Relaxed structures: F-43m AlP(100) on P63mc ZnO(11-20)

2 cells of AlP(100) on 1 of ZnO(11-20), with [001] along [0001]; the film is strained by +2.5% and −4.8% in the plane and +1.4% along its normal. The learned potential PET-MAD placed the film on the substrate, for up to three pairs of terminations. DFT then relaxed up to 6 Å on each side of the interface, with the rest of the substrate held and the rest of the film rigid, and the same atoms of each slab alone.

The interface (14 Al, 28 O, 14 P and 28 Zn atoms), relaxed in r2SCAN+rVV10:
84
Lattice="5.2019 0 0 0 5.5981 0 0 0 53.76" pbc="T T F"
O 3.242 0.98 6.984
O 0.642 4.628 6.987
Zn 5.065 0.711 7.23
Zn 2.465 4.895 7.232
O 0.631 1.843 8.606
Zn 2.601 1.911 8.555
Zn 0 3.692 8.553
O 3.232 3.761 8.605
O 3.218 0.95 10.202
Zn 5.193 0.916 10.236
O 0.618 4.651 10.203
Zn 2.592 4.683 10.237
O 0.627 1.866 11.825
Zn 2.603 1.866 11.825
Zn 0.002 3.732 11.825
O 3.228 3.732 11.825
Zn 0.002 0.933 13.441
O 3.228 0.933 13.441
O 0.627 4.665 13.441
Zn 2.603 4.665 13.441
O 0.627 1.866 15.057
Zn 2.603 1.866 15.057
Zn 0.002 3.732 15.057
O 3.228 3.732 15.057
Zn 0.002 0.933 16.673
O 3.228 0.933 16.673
O 0.627 4.665 16.673
Zn 2.603 4.665 16.673
O 0.627 1.866 18.289
Zn 2.603 1.866 18.289
Zn 0.002 3.732 18.289
O 3.228 3.732 18.289
Zn 0.002 0.933 19.905
O 3.228 0.933 19.905
O 0.627 4.665 19.905
Zn 2.603 4.665 19.905
O 0.627 1.866 21.521
Zn 2.603 1.866 21.521
Zn 0.002 3.732 21.521
O 3.228 3.732 21.521
O 3.214 0.895 23.104
Zn 5.182 0.91 23.093
Zn 2.583 4.634 23.144
O 0.607 4.648 23.177
Zn 2.547 1.828 24.688
O 0.582 1.889 24.7
O 3.232 3.665 24.716
Zn 0 3.757 24.853
Zn 5.005 0.892 26.146
O 3.072 0.799 26.269
Zn 2.659 4.488 26.404
O 0.662 4.711 26.466
Zn 2.252 1.703 27.83
O 3.277 3.352 27.815
O 0.329 1.504 27.955
Zn 0.741 5.161 28.418
Al 4.419 2.562 28.905
P 2.973 1.059 30.031
P 0.436 3.95 30.247
Al 1.813 2.5 31.481
Al 4.264 5.351 31.503
P 0.398 1.172 32.855
P 3.002 3.952 32.91
Al 4.317 2.558 34.275
Al 1.684 5.365 34.266
P 3.003 1.161 35.658
P 0.402 3.96 35.658
Al 1.702 2.56 37.043
Al 4.303 5.359 37.043
P 0.402 1.161 38.428
P 3.003 3.96 38.428
Al 4.303 2.56 39.813
Al 1.702 5.359 39.813
P 3.003 1.161 41.198
P 0.402 3.96 41.198
Al 1.704 2.561 42.569
Al 4.307 5.363 42.592
P 0.42 1.17 43.964
P 2.984 3.959 43.958
Al 4.301 2.565 45.35
Al 1.703 5.361 45.386
P 3.206 0.99 46.798
Al 1.692 2.557 46.806
P 0.197 4.14 46.798

The strained slab of F-43m AlP(100) alone (14 Al and 14 P atoms), relaxed in r2SCAN+rVV10:
28
Lattice="5.2019 0 0 0 5.5981 0 0 0 30.24" pbc="T T F"
P 2.79 1.004 6.735
Al 4.302 2.581 6.656
P 0.611 4.159 6.734
Al 1.7 2.582 8.198
Al 4.301 5.38 8.156
P 0.385 1.182 9.582
P 3.015 3.98 9.582
Al 4.301 2.581 10.973
Al 1.7 5.38 10.96
P 3.002 1.18 12.352
P 0.401 3.979 12.352
Al 1.702 2.58 13.738
Al 4.303 5.379 13.738
P 0.401 1.18 15.123
P 3.002 3.979 15.123
Al 4.303 2.58 16.508
Al 1.702 5.379 16.508
P 3.002 1.18 17.893
P 0.401 3.979 17.893
Al 1.704 2.581 19.263
Al 4.307 5.382 19.286
P 0.419 1.189 20.658
P 2.983 3.978 20.653
Al 4.3 2.584 22.045
Al 1.703 5.381 22.081
P 3.205 1.01 23.493
Al 1.692 2.576 23.5
P 0.196 4.159 23.493

The strained slab of F-43m AlP(100) alone (14 Al and 14 P atoms), relaxed in r2SCAN+rVV10:
28
Lattice="5.2019 0 0 0 5.5981 0 0 0 33.6" pbc="T T F"
P 1.976 5.042 6.865
Al 0.995 0.488 8.546
Al 2.956 3.995 8.546
P 1.976 2.24 9.806
P 4.576 5.042 9.898
Al 3.277 0.868 11.259
Al 0.675 3.618 11.256
P 1.972 5.044 12.635
P 4.575 2.247 12.651
Al 0.668 0.842 14.033
Al 3.269 3.641 14.033
P 1.968 2.242 15.418
P 4.569 5.041 15.418
Al 3.269 0.842 16.803
Al 0.668 3.641 16.803
P 4.569 2.242 18.188
P 1.968 5.041 18.188
Al 0.668 0.842 19.573
Al 3.269 3.641 19.573
P 1.968 2.242 20.936
P 4.567 5.043 20.968
Al 3.258 0.875 22.334
Al 0.676 3.611 22.327
P 1.964 5.039 23.687
P 4.568 2.247 23.767
Al 0.341 0.493 25.021
Al 3.595 3.997 25.026
P 4.541 5.075 26.727
